Relaxed structures from a DFT study of V on Cu's site at the 1/2⟨110⟩ edge dislocation in Cu (Fm-3m)

They can include metastable forms and reference structures, such as a clean host or a free molecule. Learned potentials proposed many of the starting structures, and made any amorphous part.

The defect in the dipole's cell (Cu743V, net moment 1.8 μB), relaxed in PBEsol with the first 504 atoms held:
744
Lattice="39.2928 0 0 0.0652 24.6673 2.1821 0 0 8.7284" pbc="T T T"
Cu 5.089 1.185 0.643
Cu 7.713 1.241 0.63
Cu 12.999 1.242 0.629
Cu 15.63 1.194 0.639
Cu 10.354 1.254 0.627
Cu 18.799 7.198 0.646
Cu 23.487 0.863 0.704
Cu 20.872 0.974 0.684
Cu 18.251 1.096 0.66
Cu 4.413 7.314 0.707
Cu 16.393 7.328 0.745
Cu 6.801 7.376 0.841
Cu 14.007 7.36 0.882
Cu 9.194 7.347 0.952
Cu 11.606 7.337 0.968
Cu 11.69 3.262 1.247
Cu 1.09 3.043 1.344
Cu 19.637 3.057 1.338
Cu 3.714 3.163 1.313
Cu 6.355 3.248 1.277
Cu 14.358 3.248 1.267
Cu 17.007 3.177 1.303
Cu 9.016 3.266 1.251
Cu 25.071 9.005 1.345
Cu 27.552 8.967 1.328
Cu 30.038 8.955 1.322
Cu 32.524 8.962 1.328
Cu 35.009 8.998 1.342
Cu 27.433 2.8 1.384
Cu 22.25 2.94 1.364
Cu 24.846 2.852 1.379
Cu 22.6 9.085 1.366
Cu 37.483 9.075 1.36
Cu 0.648 9.191 1.385
Cu 20.147 9.207 1.397
Cu 3.089 9.328 1.43
Cu 17.708 9.346 1.448
Cu 22.742 15.31 1.433
Cu 5.526 9.432 1.498
Cu 15.269 9.433 1.52
Cu 20.303 15.45 1.482
Cu 5.437 15.64 1.531
Cu 15.375 15.643 1.532
Cu 17.848 15.568 1.511
Cu 7.921 15.679 1.546
Cu 12.893 15.679 1.548
Cu 10.399 9.442 1.607
Cu 12.832 9.444 1.587
Cu 7.966 9.455 1.571
Cu 10.407 15.689 1.554
Cu 10.356 5.27 1.825
Cu 13.034 5.269 1.841
Cu 4.961 5.233 1.935
Cu 15.742 5.24 1.909
Cu 7.671 5.276 1.856
Cu 21.044 5.02 2.031
Cu 38.989 5.01 2.039
Cu 2.3 5.124 2.001
Cu 18.425 5.138 1.986
Cu 28.745 4.833 2.072
Cu 31.298 4.831 2.073
Cu 23.625 4.925 2.056
Cu 26.189 4.862 2.068
Cu 33.853 4.858 2.071
Cu 36.414 4.918 2.061
Cu 23.883 11.112 2.106
Cu 26.346 11.054 2.075
Cu 21.429 11.22 2.137
Cu 24.061 17.325 2.143
Cu 1.818 11.341 2.164
Cu 18.982 11.357 2.171
Cu 4.266 11.46 2.203
Cu 6.72 11.522 2.248
Cu 16.533 11.468 2.212
Cu 21.652 17.459 2.234
Cu 24.803 23.457 2.235
Cu 22.181 23.559 2.213
Cu 19.561 23.681 2.189
Cu 3.9 23.779 2.171
Cu 16.947 23.789 2.17
Cu 6.506 23.856 2.16
Cu 9.114 23.892 2.158
Cu 11.727 23.894 2.159
Cu 14.338 23.862 2.16
Cu 9.175 11.532 2.286
Cu 11.625 11.528 2.291
Cu 14.078 11.518 2.26
Cu 19.193 17.585 2.266
Cu 6.636 17.729 2.274
Cu 14.188 17.732 2.275
Cu 16.699 17.677 2.273
Cu 9.154 17.755 2.276
Cu 11.671 17.755 2.277
Cu 3.779 1.138 2.835
Cu 6.399 1.22 2.817
Cu 14.316 1.224 2.814
Cu 16.941 1.15 2.831
Cu 9.031 1.251 2.81
Cu 11.678 1.251 2.809
Cu 24.998 6.94 2.784
Cu 27.512 6.899 2.781
Cu 30.03 6.886 2.78
Cu 32.547 6.896 2.782
Cu 35.064 6.934 2.784
Cu 22.495 7.017 2.787
Cu 37.572 7.008 2.784
Cu 0.765 7.115 2.794
Cu 20.02 7.13 2.805
Cu 3.209 7.248 2.841
Cu 25.143 13.148 2.826
Cu 24.791 0.82 2.893
Cu 22.18 0.915 2.877
Cu 19.562 1.036 2.854
Cu 17.591 7.269 2.869
Cu 22.69 13.235 2.871
Cu 20.244 13.369 2.907
Cu 17.794 13.494 2.938
Cu 5.608 7.36 2.953
Cu 15.2 7.36 2.996
Cu 5.47 13.57 2.965
Cu 7.936 13.607 2.993
Cu 10.403 13.612 3.007
Cu 12.869 13.604 2.997
Cu 15.334 13.572 2.97
Cu 20.692 19.578 3.042
Cu 18.099 19.684 3.009
Cu 5.306 19.753 2.991
Cu 7.864 19.8 2.985
Cu 10.417 19.815 2.985
Cu 12.971 19.803 2.987
Cu 15.529 19.76 2.993
Cu 12.81 7.347 3.118
Cu 7.995 7.365 3.088
Cu 23.334 19.458 3.099
Cu 10.399 7.336 3.155
Cu 7.683 3.263 3.444
Cu 10.353 3.264 3.428
Cu 13.026 3.259 3.437
Cu 20.946 2.996 3.534
Cu 2.4 3.104 3.512
Cu 18.324 3.12 3.504
Cu 5.032 3.214 3.477
Cu 15.685 3.222 3.467
Cu 23.833 9.04 3.537
Cu 26.311 8.982 3.518
Cu 28.795 8.958 3.506
Cu 31.281 8.956 3.506
Cu 33.767 8.975 3.517
Cu 36.248 9.031 3.533
Cu 26.14 2.821 3.565
Cu 23.549 2.892 3.555
Cu 21.371 9.142 3.562
Cu 38.715 9.129 3.553
Cu 1.87 9.259 3.587
Cu 18.926 9.278 3.602
Cu 4.307 9.389 3.643
Cu 23.96 15.253 3.582
Cu 21.523 15.38 3.643
Cu 14.05 9.445 3.74
Cu 16.489 9.4 3.664
Cu 6.747 9.452 3.719
Cu 19.077 15.513 3.68
Cu 4.199 15.605 3.705
Cu 16.613 15.611 3.704
Cu 6.678 15.664 3.721
Cu 9.164 15.687 3.733
Cu 11.65 15.686 3.735
Cu 14.135 15.665 3.723
Cu 22.108 21.536 3.732
Cu 19.487 21.659 3.703
Cu 6.545 21.821 3.673
Cu 14.296 21.827 3.674
Cu 16.885 21.76 3.683
Cu 9.128 21.856 3.671
Cu 11.711 21.858 3.672
Cu 9.183 9.448 3.778
Cu 11.615 9.441 3.786
Cu 9.018 5.274 4.016
Cu 11.693 5.269 4.009
Cu 17.093 5.196 4.133
Cu 6.315 5.265 4.074
Cu 14.385 5.262 4.051
Cu 24.909 4.889 4.246
Cu 35.132 4.884 4.25
Cu 22.338 4.968 4.228
Cu 37.699 4.961 4.234
Cu 0.993 5.065 4.204
Cu 19.741 5.077 4.194
Cu 3.622 5.183 4.154
Cu 27.579 11.041 4.244
Cu 27.468 4.844 4.253
Cu 30.021 4.828 4.255
Cu 32.575 4.841 4.255
Cu 25.114 11.077 4.273
Cu 22.654 11.16 4.304
Cu 20.205 11.288 4.336
Cu 5.203 23.822 4.347
Cu 15.642 23.831 4.346
Cu 7.809 23.879 4.34
Cu 10.42 23.897 4.341
Cu 13.033 23.882 4.341
Cu 3.041 11.406 4.365
Cu 17.758 11.419 4.373
Cu 5.492 11.499 4.407
Cu 15.305 11.501 4.418
Cu 22.862 17.388 4.38
Cu 20.428 17.526 4.438
Cu 23.492 23.503 4.407
Cu 20.87 23.62 4.383
Cu 18.253 23.739 4.361
Cu 7.948 11.531 4.452
Cu 10.4 11.53 4.475
Cu 12.851 11.526 4.461
Cu 17.949 17.636 4.453
Cu 5.379 17.704 4.455
Cu 7.895 17.745 4.457
Cu 12.93 17.747 4.459
Cu 15.445 17.709 4.456
Cu 10.413 17.758 4.459
Cu 20.872 0.974 5.048
Cu 18.251 1.096 5.024
Cu 5.089 1.185 5.007
Cu 7.713 1.241 4.994
Cu 12.999 1.242 4.993
Cu 15.63 1.194 5.003
Cu 10.354 1.254 4.991
Cu 26.254 6.915 4.964
Cu 28.771 6.889 4.962
Cu 31.288 6.888 4.963
Cu 33.806 6.911 4.966
Cu 23.744 6.974 4.967
Cu 36.32 6.966 4.966
Cu 21.253 7.069 4.975
Cu 38.819 7.058 4.969
Cu 1.993 7.179 4.992
Cu 18.799 7.198 5.011
Cu 23.916 13.183 5.031
Cu 23.487 0.863 5.068
Cu 4.413 7.314 5.071
Cu 16.393 7.328 5.109
Cu 21.467 13.3 5.072
Cu 19.02 13.436 5.105
Cu 4.239 13.533 5.133
Cu 16.565 13.54 5.136
Cu 6.801 7.376 5.206
Cu 14.007 7.36 5.246
Cu 6.703 13.594 5.162
Cu 9.17 13.612 5.185
Cu 11.636 13.61 5.187
Cu 14.101 13.593 5.167
Cu 22.005 19.517 5.248
Cu 19.391 19.634 5.205
Cu 16.812 19.727 5.182
Cu 6.586 19.781 5.169
Cu 9.141 19.811 5.166
Cu 11.694 19.812 5.167
Cu 14.249 19.785 5.171
Cu 9.194 7.347 5.316
Cu 11.606 7.337 5.332
Cu 6.355 3.248 5.641
Cu 14.358 3.248 5.632
Cu 9.016 3.266 5.615
Cu 11.69 3.262 5.612
Cu 27.433 2.8 5.749
Cu 22.25 2.94 5.728
Cu 24.846 2.852 5.743
Cu 1.09 3.043 5.708
Cu 19.637 3.057 5.702
Cu 3.714 3.163 5.677
Cu 17.007 3.177 5.668
Cu 25.071 9.005 5.709
Cu 27.552 8.967 5.693
Cu 30.038 8.955 5.686
Cu 32.524 8.962 5.692
Cu 35.009 8.998 5.707
Cu 22.6 9.085 5.73
Cu 37.483 9.075 5.724
Cu 0.648 9.191 5.75
Cu 20.147 9.207 5.761
Cu 3.089 9.328 5.794
Cu 17.708 9.346 5.812
Cu 22.742 15.31 5.798
Cu 20.303 15.45 5.846
Cu 5.526 9.432 5.862
Cu 15.269 9.433 5.884
Cu 7.966 9.455 5.936
Cu 5.437 15.64 5.896
Cu 15.375 15.643 5.896
Cu 17.848 15.568 5.875
Cu 7.921 15.679 5.91
Cu 10.407 15.689 5.918
Cu 12.893 15.679 5.912
Cu 23.424 21.477 5.933
Cu 20.795 21.598 5.898
Cu 18.184 21.713 5.874
Cu 5.251 21.791 5.859
Cu 7.837 21.843 5.854
Cu 13.003 21.847 5.855
Cu 15.589 21.798 5.86
Cu 10.42 21.861 5.854
Cu 10.399 9.442 5.971
Cu 12.832 9.444 5.951
Cu 7.671 5.276 6.22
Cu 10.356 5.27 6.189
Cu 13.034 5.268 6.205
Cu 18.425 5.138 6.35
Cu 4.961 5.233 6.299
Cu 15.742 5.24 6.273
Cu 28.745 4.833 6.436
Cu 31.298 4.831 6.437
Cu 23.625 4.925 6.421
Cu 26.189 4.862 6.432
Cu 33.853 4.858 6.435
Cu 36.414 4.918 6.425
Cu 21.044 5.02 6.395
Cu 38.989 5.01 6.403
Cu 2.3 5.124 6.365
Cu 26.346 11.054 6.439
Cu 23.883 11.112 6.471
Cu 21.429 11.22 6.501
Cu 1.818 11.341 6.528
Cu 18.982 11.357 6.535
Cu 24.061 17.325 6.507
Cu 3.9 23.779 6.536
Cu 16.947 23.789 6.534
Cu 6.506 23.856 6.524
Cu 9.114 23.892 6.523
Cu 11.727 23.894 6.523
Cu 14.338 23.862 6.525
Cu 4.266 11.46 6.567
Cu 6.72 11.522 6.612
Cu 9.175 11.532 6.65
Cu 14.078 11.518 6.624
Cu 16.533 11.468 6.577
Cu 21.652 17.459 6.599
Cu 19.193 17.585 6.631
Cu 6.636 17.729 6.638
Cu 14.188 17.732 6.639
Cu 16.699 17.677 6.637
Cu 9.154 17.755 6.641
Cu 11.671 17.755 6.642
Cu 24.803 23.457 6.599
Cu 22.181 23.559 6.577
Cu 19.561 23.681 6.553
Cu 11.625 11.528 6.655
Cu 24.998 6.94 7.148
Cu 27.512 6.899 7.145
Cu 30.03 6.886 7.144
Cu 32.547 6.896 7.146
Cu 35.064 6.934 7.148
Cu 37.572 7.008 7.148
Cu 22.18 0.915 7.241
Cu 19.562 1.036 7.218
Cu 3.779 1.138 7.199
Cu 6.399 1.22 7.181
Cu 14.316 1.224 7.178
Cu 16.941 1.15 7.195
Cu 9.031 1.251 7.173
Cu 11.678 1.251 7.173
Cu 22.495 7.017 7.151
Cu 0.765 7.115 7.157
Cu 20.02 7.13 7.168
Cu 3.209 7.248 7.204
Cu 17.591 7.269 7.233
Cu 25.143 13.148 7.19
Cu 22.69 13.235 7.235
Cu 24.791 0.82 7.256
Cu 5.608 7.36 7.316
Cu 20.244 13.369 7.271
Cu 17.794 13.494 7.303
Cu 5.47 13.57 7.33
Cu 15.334 13.572 7.334
Cu 7.864 19.8 7.349
Cu 10.417 19.815 7.349
Cu 15.2 7.36 7.36
Cu 7.936 13.607 7.357
Cu 10.403 13.612 7.371
Cu 12.869 13.604 7.362
Cu 20.692 19.578 7.406
Cu 18.099 19.684 7.374
Cu 5.306 19.753 7.355
Cu 12.971 19.803 7.351
Cu 15.529 19.76 7.357
Cu 10.399 7.336 7.519
Cu 12.809 7.347 7.482
Cu 7.995 7.365 7.452
Cu 23.334 19.458 7.463
Cu 5.032 3.214 7.841
Cu 15.685 3.222 7.83
Cu 7.683 3.263 7.808
Cu 10.353 3.264 7.792
Cu 13.026 3.259 7.801
Cu 26.14 2.821 7.929
Cu 23.549 2.892 7.919
Cu 20.946 2.996 7.898
Cu 2.4 3.104 7.875
Cu 18.324 3.12 7.868
Cu 23.833 9.04 7.901
Cu 26.311 8.982 7.882
Cu 28.795 8.958 7.869
Cu 31.281 8.956 7.869
Cu 33.767 8.975 7.881
Cu 36.248 9.031 7.896
Cu 21.371 9.142 7.926
Cu 38.715 9.129 7.917
Cu 23.96 15.253 7.947
Cu 1.87 9.259 7.951
Cu 18.926 9.278 7.965
Cu 4.307 9.389 8.007
Cu 16.489 9.4 8.028
Cu 21.523 15.379 8.007
Cu 19.077 15.513 8.045
Cu 6.545 21.821 8.037
Cu 14.296 21.827 8.038
Cu 16.885 21.76 8.048
Cu 9.128 21.856 8.036
Cu 11.711 21.858 8.036
Cu 9.183 9.448 8.142
Cu 14.05 9.445 8.104
Cu 6.747 9.452 8.083
Cu 4.199 15.605 8.07
Cu 16.613 15.611 8.069
Cu 6.678 15.664 8.086
Cu 9.164 15.687 8.098
Cu 11.65 15.686 8.099
Cu 14.135 15.665 8.088
Cu 22.108 21.536 8.097
Cu 19.487 21.659 8.067
Cu 11.615 9.441 8.15
Cu 6.315 5.265 8.438
Cu 9.018 5.274 8.38
Cu 11.693 5.269 8.373
Cu 14.385 5.262 8.414
Cu 3.622 5.183 8.518
Cu 17.093 5.196 8.497
Cu 27.468 4.844 8.616
Cu 30.021 4.828 8.618
Cu 32.575 4.841 8.619
Cu 24.909 4.889 8.609
Cu 35.132 4.884 8.613
Cu 22.338 4.968 8.592
Cu 37.699 4.961 8.597
Cu 0.993 5.065 8.568
Cu 19.741 5.077 8.558
Cu 27.579 11.041 8.608
Cu 25.114 11.077 8.637
Cu 22.654 11.16 8.668
Cu 20.205 11.288 8.699
Cu 3.041 11.406 8.729
Cu 17.758 11.419 8.737
Cu 22.862 17.388 8.744
Cu 20.87 23.62 8.748
Cu 18.253 23.739 8.725
Cu 5.203 23.822 8.711
Cu 15.642 23.831 8.711
Cu 7.809 23.879 8.705
Cu 10.42 23.897 8.706
Cu 13.033 23.882 8.706
Cu 5.492 11.499 8.771
Cu 7.948 11.531 8.816
Cu 10.4 11.53 8.839
Cu 12.851 11.526 8.825
Cu 15.305 11.501 8.782
Cu 20.428 17.526 8.803
Cu 17.949 17.636 8.818
Cu 5.379 17.704 8.82
Cu 7.895 17.745 8.822
Cu 12.93 17.747 8.823
Cu 15.445 17.709 8.821
Cu 10.413 17.758 8.824
Cu 23.492 23.503 8.771
Cu 26.254 6.915 9.328
Cu 28.771 6.889 9.326
Cu 31.288 6.888 9.327
Cu 33.806 6.911 9.329
Cu 23.744 6.974 9.331
Cu 36.32 6.966 9.33
Cu 21.253 7.069 9.338
Cu 38.819 7.058 9.332
Cu 1.993 7.179 9.356
Cu 23.916 13.183 9.396
Cu 21.467 13.3 9.436
Cu 19.02 13.436 9.47
Cu 4.239 13.533 9.498
Cu 16.565 13.54 9.501
Cu 6.703 13.594 9.527
Cu 9.17 13.612 9.549
Cu 14.101 13.593 9.532
Cu 16.812 19.727 9.546
Cu 6.586 19.781 9.534
Cu 9.141 19.811 9.531
Cu 11.694 19.812 9.532
Cu 14.249 19.785 9.536
Cu 11.636 13.61 9.552
Cu 22.005 19.517 9.613
Cu 19.391 19.634 9.57
Cu 18.184 21.713 10.239
Cu 5.251 21.791 10.224
Cu 7.837 21.843 10.218
Cu 13.003 21.847 10.22
Cu 15.589 21.798 10.224
Cu 10.42 21.861 10.219
Cu 23.424 21.477 10.297
Cu 20.795 21.598 10.263
Cu 31.32 0.75 0.714
Cu 26.095 0.787 0.714
Cu 28.708 0.75 0.713
Cu 33.928 0.787 0.711
Cu 36.534 0.858 0.702
Cu 39.145 0.964 0.684
Cu 2.47 1.083 0.664
Cu 30.016 2.783 1.384
Cu 32.599 2.797 1.385
Cu 35.184 2.847 1.38
Cu 37.776 2.932 1.365
Cu 25.179 15.216 1.362
Cu 34.924 15.193 1.375
Cu 37.358 15.309 1.445
Cu 0.506 15.442 1.489
Cu 2.963 15.559 1.515
Cu 28.844 17.305 1.915
Cu 31.254 17.3 1.917
Cu 33.634 17.22 2.01
Cu 26.446 17.282 2.006
Cu 28.81 11.033 2.053
Cu 31.277 11.029 2.054
Cu 33.745 11.043 2.076
Cu 36.21 11.101 2.104
Cu 38.665 11.208 2.132
Cu 36.019 17.336 2.175
Cu 38.448 17.455 2.248
Cu 27.431 23.405 2.244
Cu 30.08 23.386 2.244
Cu 32.719 23.402 2.24
Cu 35.345 23.457 2.228
Cu 37.964 23.552 2.21
Cu 1.29 23.671 2.189
Cu 1.625 17.575 2.271
Cu 4.124 17.669 2.273
Cu 27.597 13.119 2.782
Cu 30.047 13.112 2.763
Cu 32.499 13.106 2.786
Cu 34.956 13.131 2.832
Cu 27.4 0.765 2.897
Cu 30.007 0.755 2.899
Cu 32.625 0.761 2.896
Cu 35.23 0.815 2.89
Cu 37.845 0.917 2.879
Cu 1.162 1.025 2.858
Cu 37.409 13.226 2.871
Cu 0.561 13.359 2.908
Cu 3.01 13.483 2.938
Cu 0.167 19.569 3.037
Cu 2.744 19.674 3.007
Cu 36.828 19.463 3.089
Cu 26.034 19.385 3.18
Cu 28.722 19.375 3.226
Cu 31.407 19.373 3.225
V 34.128 19.352 3.164
Cu 39.08 2.989 3.539
Cu 26.4 15.2 3.506
Cu 28.835 15.202 3.455
Cu 31.265 15.195 3.458
Cu 33.701 15.176 3.519
Cu 28.722 2.79 3.568
Cu 31.309 2.786 3.567
Cu 33.891 2.82 3.563
Cu 36.477 2.885 3.555
Cu 36.144 15.237 3.594
Cu 38.577 15.376 3.65
Cu 1.733 15.504 3.686
Cu 38.046 21.537 3.731
Cu 1.362 21.651 3.703
Cu 3.959 21.752 3.683
Cu 24.743 21.43 3.769
Cu 27.399 21.388 3.799
Cu 30.068 21.384 3.808
Cu 32.734 21.393 3.798
Cu 35.419 21.445 3.768
Cu 27.643 17.294 4.131
Cu 30.053 17.307 4.086
Cu 32.463 17.285 4.142
Cu 30.044 11.031 4.232
Cu 32.511 11.033 4.246
Cu 34.978 11.064 4.273
Cu 37.439 11.149 4.299
Cu 0.596 11.274 4.33
Cu 34.849 17.238 4.306
Cu 25.256 17.288 4.258
Cu 37.239 17.389 4.401
Cu 0.387 17.519 4.444
Cu 26.115 23.425 4.424
Cu 28.75 23.397 4.428
Cu 31.387 23.404 4.431
Cu 34.033 23.425 4.416
Cu 36.668 23.514 4.407
Cu 39.278 23.615 4.383
Cu 2.596 23.728 4.363
Cu 2.871 17.626 4.455
Cu 28.824 13.116 4.95
Cu 2.471 1.084 5.029
Cu 26.37 13.127 4.984
Cu 31.274 13.11 4.952
Cu 33.727 13.113 4.991
Cu 36.184 13.169 5.035
Cu 31.321 0.749 5.078
Cu 26.095 0.788 5.078
Cu 28.706 0.752 5.08
Cu 33.928 0.786 5.072
Cu 36.533 0.857 5.066
Cu 39.146 0.964 5.051
Cu 38.631 13.291 5.072
Cu 1.784 13.425 5.106
Cu 38.155 19.513 5.235
Cu 1.456 19.625 5.205
Cu 4.026 19.717 5.179
Cu 24.678 19.411 5.321
Cu 35.502 19.395 5.318
Cu 27.385 19.376 5.394
Cu 30.056 19.374 5.407
Cu 32.734 19.369 5.407
Cu 30.051 15.203 5.63
Cu 30.017 2.783 5.749
Cu 32.6 2.796 5.749
Cu 35.183 2.846 5.744
Cu 37.776 2.933 5.73
Cu 25.179 15.216 5.726
Cu 27.617 15.198 5.655
Cu 32.483 15.185 5.666
Cu 34.924 15.185 5.752
Cu 37.358 15.305 5.807
Cu 0.506 15.443 5.853
Cu 2.963 15.559 5.879
Cu 34.083 21.38 5.943
Cu 36.733 21.474 5.927
Cu 0.06 21.594 5.9
Cu 2.663 21.704 5.874
Cu 26.069 21.4 5.968
Cu 28.733 21.384 5.99
Cu 31.399 21.382 5.989
Cu 28.843 17.304 6.277
Cu 31.254 17.298 6.282
Cu 28.811 11.034 6.417
Cu 31.277 11.03 6.418
Cu 33.745 11.044 6.44
Cu 26.447 17.281 6.371
Cu 33.648 17.264 6.392
Cu 36.21 11.101 6.468
Cu 38.665 11.209 6.497
Cu 36.038 17.316 6.54
Cu 38.455 17.456 6.612
Cu 1.627 17.575 6.636
Cu 4.124 17.669 6.637
Cu 27.43 23.406 6.611
Cu 30.073 23.393 6.611
Cu 32.722 23.395 6.601
Cu 35.345 23.449 6.589
Cu 37.967 23.554 6.576
Cu 1.292 23.673 6.556
Cu 27.596 13.118 7.145
Cu 30.048 13.114 7.127
Cu 37.838 0.908 7.24
Cu 1.161 1.024 7.221
Cu 32.5 13.107 7.152
Cu 34.956 13.128 7.2
Cu 37.407 13.228 7.237
Cu 30.015 0.745 7.26
Cu 27.4 0.764 7.261
Cu 32.626 0.76 7.259
Cu 35.23 0.814 7.253
Cu 0.56 13.36 7.272
Cu 3.01 13.483 7.302
Cu 0.158 19.57 7.402
Cu 2.742 19.674 7.372
Cu 26.034 19.385 7.544
Cu 34.123 19.373 7.524
Cu 36.842 19.452 7.451
Cu 28.729 19.375 7.592
Cu 31.384 19.367 7.59
Cu 28.832 15.201 7.818
Cu 31.263 15.193 7.821
Cu 28.725 2.787 7.93
Cu 31.309 2.784 7.931
Cu 33.891 2.818 7.929
Cu 36.478 2.885 7.92
Cu 39.077 2.986 7.902
Cu 26.399 15.2 7.87
Cu 33.701 15.186 7.884
Cu 36.142 15.245 7.962
Cu 38.578 15.375 8.016
Cu 1.732 15.504 8.049
Cu 3.959 21.751 8.048
Cu 24.744 21.43 8.133
Cu 32.751 21.372 8.145
Cu 35.404 21.423 8.114
Cu 38.038 21.531 8.095
Cu 1.363 21.651 8.069
Cu 27.399 21.387 8.164
Cu 30.072 21.381 8.175
Cu 30.046 17.306 8.449
Cu 27.641 17.293 8.496
Cu 32.449 17.272 8.501
Cu 30.042 11.028 8.595
Cu 32.511 11.031 8.61
Cu 34.979 11.062 8.639
Cu 25.254 17.288 8.622
Cu 34.837 17.273 8.647
Cu 37.439 11.149 8.664
Cu 0.596 11.274 8.693
Cu 39.274 23.611 8.748
Cu 2.597 23.728 8.728
Cu 37.236 17.387 8.767
Cu 0.387 17.518 8.811
Cu 2.872 17.626 8.82
Cu 26.115 23.426 8.788
Cu 28.753 23.394 8.794
Cu 31.404 23.387 8.789
Cu 34.034 23.424 8.771
Cu 36.653 23.497 8.766
Cu 26.37 13.128 9.349
Cu 28.822 13.116 9.314
Cu 31.268 13.101 9.314
Cu 33.728 13.111 9.353
Cu 36.185 13.172 9.399
Cu 38.632 13.291 9.437
Cu 1.784 13.425 9.47
Cu 4.025 19.717 9.544
Cu 35.487 19.409 9.643
Cu 38.147 19.51 9.612
Cu 1.452 19.624 9.565
Cu 24.678 19.412 9.686
Cu 32.762 19.356 9.724
Cu 27.386 19.376 9.755
Cu 30.062 19.373 9.784
Cu 27.616 15.198 10.021
Cu 30.048 15.203 9.995
Cu 32.473 15.162 10.022
Cu 2.66 21.703 10.24
Cu 26.07 21.4 10.333
Cu 31.419 21.369 10.346
Cu 34.078 21.4 10.317
Cu 36.72 21.473 10.29
Cu 0.053 21.591 10.262
Cu 28.737 21.382 10.353
